Relaxed point defects in CdMg3Te4 (P-43m)

Each is one defect in a periodic cell, named by the atoms that it adds and removes. Nearby atoms may have rearranged, and its site needn't be the most stable one. Unless it was free, the lattice is the bulk crystal's, which may come from another functional.

Sb in place of one Te atom (Cd6Mg18SbTe23, charge +3), relaxed in HSE06:
48
Lattice="6.458 -6.458 6.458 6.458 -6.458 -6.458 6.458 12.916 0" pbc="T T T"
Te 8.272 1.521 -4.759
Te 11.217 4.822 -4.788
Te 10.98 -2.177 -4.648
Sb 8.703 -3.7 -3.941
Mg 12.89 3.254 -3.24
Mg 9.628 6.496 -3.25
Mg 9.77 -0.046 -3.122
Mg 9.811 -6.256 -2.966
Mg 5.942 -2.874 -3.048
Te 4.926 1.443 -1.862
Te 8.055 -7.998 -1.729
Te 8.271 -2 -1.684
Te 17.638 1.708 -1.708
Te 8.107 4.745 -1.665
Te 14.584 -1.67 -1.65
Te 11.363 1.582 -1.625
Te 11.204 8.091 -1.598
Te 11.585 -4.925 -1.393
Mg 3.689 3.541 -0.715
Cd 6.748 6.766 -0.387
Mg 9.779 3.222 -0.053
Mg 15.986 3.234 -0.08
Mg 16.136 -3.253 0.016
Cd 12.963 -0.072 0.007
Cd 12.893 6.436 -0.021
Mg 9.605 9.669 0.055
Cd 13.112 -6.623 0.215
Mg 9.891 -3.439 0.163
Cd 6.176 0.181 0.263
Te 11.069 -8.014 1.522
Te 8.17 1.584 1.526
Te 7.981 -4.783 1.606
Te 14.518 1.627 1.61
Te 11.271 4.827 1.609
Te 11.349 -1.681 1.677
Te 4.635 -1.563 1.707
Te 8.028 8.064 1.667
Mg 13.04 -3.307 3.119
Mg 9.466 -6.461 3.154
Mg 6.371 -3.197 3.158
Mg 9.682 -0.056 3.15
Mg 12.872 3.2 3.158
Mg 9.664 6.42 3.184
Mg 6.629 3.019 3.336
Te 8.042 -1.64 4.728
Te 11.194 1.629 4.76
Te 14.507 4.769 4.816
Cd 12.456 6.121 6.053

Sb in place of one Te atom (Cd6Mg18SbTe23, charge +2, atomic moments summing to 0.5 μB), relaxed in HSE06:
48
Lattice="6.458 -6.458 6.458 6.458 -6.458 -6.458 6.458 12.916 0" pbc="T T T"
Te 8.173 1.586 -4.755
Te 11.253 4.81 -4.795
Te 10.801 -2.174 -4.552
Sb 8.768 -4.117 -4.307
Mg 9.682 6.505 -3.253
Mg 12.925 3.235 -3.23
Mg 9.914 -6.437 -3.085
Mg 12.956 -3.384 -3.091
Mg 6.361 -3.007 -3.133
Mg 9.617 -0.021 -3.067
Te 8.098 -8.034 -1.709
Te 4.842 -4.806 -1.67
Te 4.881 1.515 -1.726
Te 17.66 1.683 -1.686
Te 8.137 4.759 -1.692
Te 8.111 11.222 -1.657
Te 14.548 -1.648 -1.647
Te 11.322 1.61 -1.647
Te 8.08 -1.636 -1.457
Te 11.396 -4.863 -1.393
Mg 3.334 3.364 -0.536
Cd 6.767 6.764 -0.412
Cd 6.463 -6.453 -0.043
Mg 16.096 -3.232 0.036
Cd 12.926 -0.03 -0.002
Mg 9.746 3.22 -0.01
Mg 16.044 3.24 -0.028
Mg 9.693 9.644 0.011
Mg 9.712 -3.258 0.105
Cd 6.424 0.014 0.117
Cd 12.998 -6.538 0.178
Te 11.2 -8.122 1.61
Te 8.054 -4.844 1.636
Te 4.77 -1.646 1.634
Te 14.526 1.625 1.62
Te 8.094 1.688 1.608
Te 11.295 4.844 1.601
Te 8.067 8.07 1.638
Te 11.308 -1.63 1.664
Mg 9.673 0.023 3.142
Mg 9.628 -6.478 3.174
Mg 12.929 -3.267 3.178
Mg 6.419 -3.25 3.158
Mg 12.89 3.222 3.166
Mg 9.669 6.414 3.187
Te 7.983 -1.547 4.699
Te 11.203 1.672 4.787
Cd 12.516 6.097 6.047

Sb in place of one Te atom (Cd6Mg18SbTe23, charge +1), loosely relaxed in HSE06:
48
Lattice="6.458 -6.458 6.458 6.458 -6.458 -6.458 6.458 12.916 0" pbc="T T T"
Te 8.161 1.572 -4.742
Te 11.23 4.808 -4.743
Sb 8.308 -4.31 -4.325
Mg 5.896 -3.379 -3.378
Mg 9.81 -0.145 -3.327
Mg 12.874 3.176 -3.184
Mg 9.581 6.457 -3.221
Mg 9.7 -6.369 -3.066
Te 8.307 -2.308 -2.294
Te 4.767 1.68 -1.658
Te 8.074 4.769 -1.67
Te 14.472 4.846 -1.655
Te 11.249 -11.151 -1.646
Te 11.522 -4.899 -1.605
Te 14.638 -1.621 -1.589
Te 11.247 1.545 -1.633
Te 11.078 8.038 -1.517
Mg 9.779 -3.38 -0.132
Cd 6.568 6.526 -0.069
Mg 16.146 -3.289 0.037
Cd 12.924 -0.034 -0.001
Mg 9.719 3.238 -0.05
Mg 16.022 3.282 -0.01
Cd 12.881 6.46 0.005
Cd 13.055 -6.536 0.075
Mg 3.313 3.353 0.088
Mg 9.609 9.759 0.065
Cd 6.117 0.345 0.331
Te 11.107 -7.966 1.566
Te 8.046 -4.748 1.564
Te 11.256 -1.707 1.553
Te 8.199 1.607 1.621
Te 14.507 1.653 1.638
Te 5.078 4.839 1.594
Te 11.257 4.834 1.643
Te 4.757 -1.606 1.717
Te 8.089 8.131 1.674
Mg 9.577 -6.353 3.208
Mg 12.912 -3.252 3.177
Mg 6.515 -3.16 3.23
Mg 9.77 -0.054 3.22
Mg 12.901 3.263 3.234
Mg 9.693 6.492 3.231
Mg 6.599 3.23 3.257
Te 8.177 -1.645 4.824
Te 11.299 1.644 4.815
Te 8.063 -8.005 4.859
Cd 12.551 6.278 6.264

Sb in place of one Te atom (Cd6Mg18SbTe23, atomic moments summing to 0.5 μB), relaxed in HSE06:
48
Lattice="6.458 -6.458 6.458 6.458 -6.458 -6.458 6.458 12.916 0" pbc="T T T"
Cd 12.849 6.417 -6.26
Sb 8.127 -4.795 -4.84
Te 11.349 -1.549 -4.78
Te 11.181 4.734 -4.782
Mg 9.739 -6.561 -3.358
Mg 6.346 -3.178 -3.371
Mg 9.657 0.007 -3.225
Mg 12.893 3.198 -3.224
Mg 9.641 6.449 -3.232
Te 11.239 -4.851 -1.709
Te 8.057 -1.686 -1.708
Te 14.535 4.834 -1.691
Te 11.272 8.095 -1.696
Te 11.301 -11.299 -1.564
Te 14.544 -1.638 -1.64
Te 4.803 1.647 -1.603
Te 11.255 1.624 -1.619
Te 8.067 4.812 -1.634
Te 8.049 11.317 -1.567
Mg 9.66 -3.258 -0.051
Cd 12.873 -6.459 -0.038
Cd 6.449 -6.446 -0.04
Mg 16.097 -3.278 -0.026
Mg 3.239 -3.236 -0.032
Cd 6.477 -0.025 -0.038
Cd 12.898 -0.014 0.005
Mg 9.678 3.238 0.01
Mg 16.092 3.233 -0.03
Cd 6.495 6.508 -0.007
Mg 3.319 3.334 0.07
Te 11.16 -8.02 1.592
Te 8.083 -4.829 1.62
Te 14.503 -4.846 1.627
Te 4.91 -1.728 1.597
Te 11.25 -1.671 1.608
Te 8.088 1.618 1.623
Te 14.52 1.647 1.637
Te 11.281 4.845 1.626
Te 8.13 8.111 1.651
Mg 12.887 -3.239 3.225
Mg 9.686 -0.017 3.211
Mg 6.461 3.217 3.223
Mg 12.91 3.264 3.244
Mg 9.629 -6.427 3.279
Mg 6.488 -3.278 3.277
Mg 9.708 6.464 3.257
Te 8.108 -1.641 4.845
Te 11.276 1.63 4.804
